Relaxed surfaces of YAlO3 (Pnma)

Miller indices refer to the conventional cell with roughly a = 5.3 Å, b = 7.4 Å, c = 5.2 Å. A slab's termination, or an adsorbate's site, needn't be the most stable one. Unless it was free, the lattice is the bulk crystal's, which may come from another functional.

A (100) slab with F added as an adsorbate (Al8FO24Y8, net moment 1 μB), relaxed in r2SCAN with the first 28 atoms held:
41
Lattice="5.18 0 0 0 7.3777 0 0 0 25.4892" pbc="T T F"
O 1.635 3.809 6.587
O 1.635 7.257 6.587
Y 2.438 1.844 7.215
O 4.747 5.533 7.282
O 0.228 1.844 7.522
Al 0.125 3.796 7.594
Y 2.56 5.533 7.633
Al 0.125 7.271 7.594
O 3.669 0.295 8.511
O 3.669 3.394 8.511
O 1.033 4.013 9.153
O 1.033 7.053 9.153
Y 5.059 1.844 9.825
O 3.03 5.533 10.017
Al 2.597 3.722 10.127
Al 2.597 7.344 10.127
O 2.167 1.844 10.183
Y 0.044 5.533 10.531
O 4.115 0.318 11.229
O 4.115 3.371 11.229
O 1.525 4.007 11.76
O 1.525 7.06 11.76
Y 2.634 1.844 12.459
O 4.757 5.533 12.806
Al 0.007 0.033 12.862
Al 0.007 3.656 12.862
O 0.44 1.844 12.972
Y 2.469 5.533 13.164
O 3.635 3.324 13.827
O 3.626 0.328 13.956
O 1.035 7.06 14.411
O 1.063 4.002 14.472
Y 5.152 1.929 15.293
Al 2.74 3.596 15.39
O 2.921 5.476 15.369
Al 2.456 0.048 15.546
O 2.116 1.895 15.679
Y 5.119 5.514 15.833
O 4.12 0.184 16.291
O 4.251 3.554 16.417
F 1.449 6.87 16.949
